Relaxed structures: Fm-3m ZrC(100) on Fm-3m Al(111)

3 cells of ZrC(100) on 5 of Al(111), with [001] along [1-21]; the film is strained by +3.5% and −0.4% in the plane and −0.4% along its normal. The learned potential PET-MAD placed the film on the substrate, for up to three pairs of terminations. DFT then relaxed up to 6 Å on each side of the interface, with the rest of the substrate held and the rest of the film rigid, and the same atoms of each slab alone.

The interface (30 Al, 15 C and 15 Zr atoms), relaxed in r2SCAN+rVV10:
60
Lattice="0 4.8717 0 -7.0317 -2.4359 0 0 0 38.4" pbc="T T F"
Al -5.627 -1.633 7.422
Al -4.221 0.803 7.422
Al -1.408 0.803 7.422
Al -2.814 3.239 7.422
Al -0.002 3.239 7.422
Al -7.03 -0.816 9.74
Al -4.217 -0.816 9.74
Al -5.624 1.62 9.74
Al -2.811 1.62 9.74
Al -1.405 4.056 9.74
Al -5.625 0 12.037
Al -2.813 0 12.037
Al 0 0 12.037
Al -4.219 2.436 12.037
Al -1.406 2.436 12.037
Al -5.625 -1.624 14.333
Al -4.219 0.812 14.333
Al -1.406 0.812 14.333
Al -2.813 3.248 14.333
Al 0 3.248 14.333
Al -4.142 -0.876 16.625
Al -5.546 1.657 16.631
Al -0.105 1.683 16.648
Al -1.498 4 16.64
Al -2.812 1.536 17.553
Al -5.424 -0.013 18.689
Al -0.2 0.02 18.688
Al -2.821 -0.225 19.648
Al -0.872 2.439 19.646
Al -4.759 2.421 19.651
Zr -5.168 -0.04 21.736
C -2.817 -0.03 21.676
Zr -0.469 -0.04 21.74
C -5.146 2.385 21.658
C -0.493 2.387 21.657
Zr -2.817 2.377 21.815
Zr -2.82 -0.051 24.03
C -5.164 -0.041 23.971
C -0.47 -0.043 23.969
Zr -5.169 2.393 24.027
C -2.819 2.398 23.997
Zr -0.466 2.393 24.026
Zr -5.162 -0.043 26.346
C -2.818 -0.043 26.346
Zr -0.474 -0.043 26.346
C -5.162 2.393 26.346
Zr -2.818 2.393 26.346
C -0.474 2.393 26.346
C -5.164 -0.045 28.691
Zr -2.82 -0.041 28.655
C -0.476 -0.045 28.691
Zr -5.163 2.395 28.655
C -2.82 2.39 28.691
Zr -0.476 2.395 28.655
Zr -5.165 -0.044 30.93
Zr -0.477 -0.044 30.93
Zr -2.821 2.391 30.93
C -2.817 -0.046 30.999
C -5.161 2.39 30.999
C -0.473 2.39 30.999

The strained slab of Fm-3m ZrC(100) alone (15 C and 15 Zr atoms), relaxed in r2SCAN+rVV10:
30
Lattice="0 4.8717 0 -7.0317 -2.4359 0 0 0 22.4" pbc="T T F"
Zr -5.165 -0.026 6.613
C -2.82 -0.026 6.571
Zr -0.477 -0.026 6.613
C -5.164 2.409 6.571
Zr -2.821 2.41 6.613
C -0.476 2.409 6.571
C -5.164 -0.026 8.847
C -0.477 -0.026 8.847
C -2.821 2.41 8.847
Zr -2.82 -0.026 8.873
Zr -5.164 2.41 8.873
Zr -0.476 2.41 8.873
Zr -5.165 -0.026 11.201
C -2.821 -0.026 11.201
Zr -0.477 -0.026 11.201
C -5.165 2.41 11.201
Zr -2.821 2.41 11.201
C -0.477 2.41 11.201
C -5.167 -0.028 13.546
Zr -2.822 -0.024 13.51
C -0.479 -0.028 13.546
Zr -5.166 2.412 13.51
C -2.823 2.408 13.546
Zr -0.478 2.412 13.51
Zr -5.167 -0.027 15.785
Zr -0.48 -0.027 15.785
Zr -2.824 2.409 15.785
C -2.82 -0.028 15.854
C -5.164 2.408 15.854
C -0.476 2.408 15.854
